Relaxed surfaces of Co5Ir (P-62m)

Miller indices refer to the conventional cell with roughly a = 4.4 Å, c = 4.1 Å. A slab's termination, or an adsorbate's site, needn't be the most stable one. Unless it was free, the lattice is the bulk crystal's, which may come from another functional.

A (0001) slab (15 Co and 3 Ir atoms, net moment 30.2 μB), relaxed in r2SCAN with the first 6 atoms held:
18
Lattice="4.399 0 0 -2.1995 3.8097 0 0 0 24.528" pbc="T T F"
Co 1.507 0 11.243
Co -0.753 1.305 11.243
Co 1.446 2.505 11.243
Ir 0 0 13.285
Co 2.2 1.27 13.285
Co 0 2.54 13.285
Co 1.489 0 7.177
Co -0.744 1.289 7.177
Co 1.455 2.52 7.177
Co 2.2 1.27 9.121
Co 0 2.54 9.121
Ir 0 0 9.169
Co 1.504 0 15.389
Co -0.752 1.302 15.389
Co 1.448 2.507 15.389
Co 2.2 1.27 17.35
Co 0 2.54 17.35
Ir 0 0 17.377

A (11-20) slab (25 Co and 5 Ir atoms, net moment 50.7 μB), relaxed in r2SCAN with the first 12 atoms held:
30
Lattice="4.0832 0 0 0 7.6193 0 0 0 23.8714" pbc="T T F"
Ir 0 0 10.113
Co 0 2.54 10.113
Co 0 5.08 10.113
Co 2.042 0 11.62
Co 2.042 2.505 11.559
Co 2.042 5.115 11.559
Co 0 1.27 12.312
Ir 0 3.81 12.312
Co 0 6.349 12.312
Co 2.042 1.305 13.759
Co 2.042 3.81 13.819
Co 2.042 6.314 13.759
Co 2.042 2.504 7.313
Co 2.042 5.116 7.313
Co 2.042 0 7.37
Co 0 1.253 7.902
Ir 0 3.81 7.864
Co 0 6.367 7.902
Co 2.042 1.314 9.37
Co 2.042 3.81 9.436
Co 2.042 6.305 9.37
Ir 0 0 14.51
Co 0 2.557 14.543
Co 0 5.062 14.543
Co 2.042 0 16.003
Co 2.042 2.514 15.962
Co 2.042 5.106 15.962
Co 0 1.275 16.644
Co 0 6.344 16.644
Ir 0 3.81 16.714

A (11-21) slab (30 Co and 6 Ir atoms, net moment 61.3 μB), relaxed in r2SCAN with the first 12 atoms held:
36
Lattice="6.002 0 0 1.1658 5.8877 0 0 0 24.3604" pbc="T T F"
Ir 1.166 0.958 11.033
Co 5.556 2.92 11.033
Co 3.944 4.883 11.033
Co 3.659 1.317 11.338
Co 2.003 3.334 11.338
Co 6.392 5.251 11.391
Co 5.556 1.277 12.969
Ir 3.944 3.239 12.969
Co 2.332 5.202 12.969
Co 2.003 1.645 13.328
Co 6.437 3.599 13.274
Co 4.78 5.615 13.274
Co 4.355 0.315 7.177
Ir 2.793 2.294 7.166
Co 1.155 4.211 7.177
Co 0.873 0.717 7.532
Co 5.293 2.627 7.503
Co 3.605 4.682 7.503
Co 2.759 0.644 9.077
Co 1.168 2.582 9.077
Ir 5.55 4.559 9.086
Co 5.232 1.057 9.391
Co 2.053 4.927 9.391
Co 3.603 2.96 9.464
Co 3.932 1.595 14.935
Co 2.329 3.547 14.935
Ir 6.716 5.517 14.917
Co 2.065 0.035 15.198
Co 0.435 2.019 15.198
Co 4.777 3.924 15.27
Co 6.644 3.827 16.841
Co 5.044 5.774 16.841
Ir 2.345 1.926 16.904
Co 0.441 0.362 17.13
Co 4.861 2.238 17.062
Co 3.139 4.334 17.062

A (10-10) slab (15 Co and 3 Ir atoms, net moment 30.7 μB), relaxed in r2SCAN:
18
Lattice="4.0832 0 0 0 4.399 0 0 0 24.549" pbc="T T F"
Co 2.042 3.005 7.313
Co 0 4.384 7.287
Co 2.042 0.682 8.443
Ir 0 2.185 8.407
Co 0 4.393 9.733
Co 2.042 2.959 9.773
Co 2.042 0.744 10.965
Co 0 2.201 10.984
Ir 0 0.005 12.275
Co 2.042 2.879 12.275
Co 2.042 0.744 13.584
Co 0 2.201 13.565
Co 2.042 2.959 14.776
Co 0 4.393 14.816
Co 2.042 0.682 16.106
Ir 0 2.185 16.142
Co 2.042 3.005 17.236
Co 0 4.384 17.262
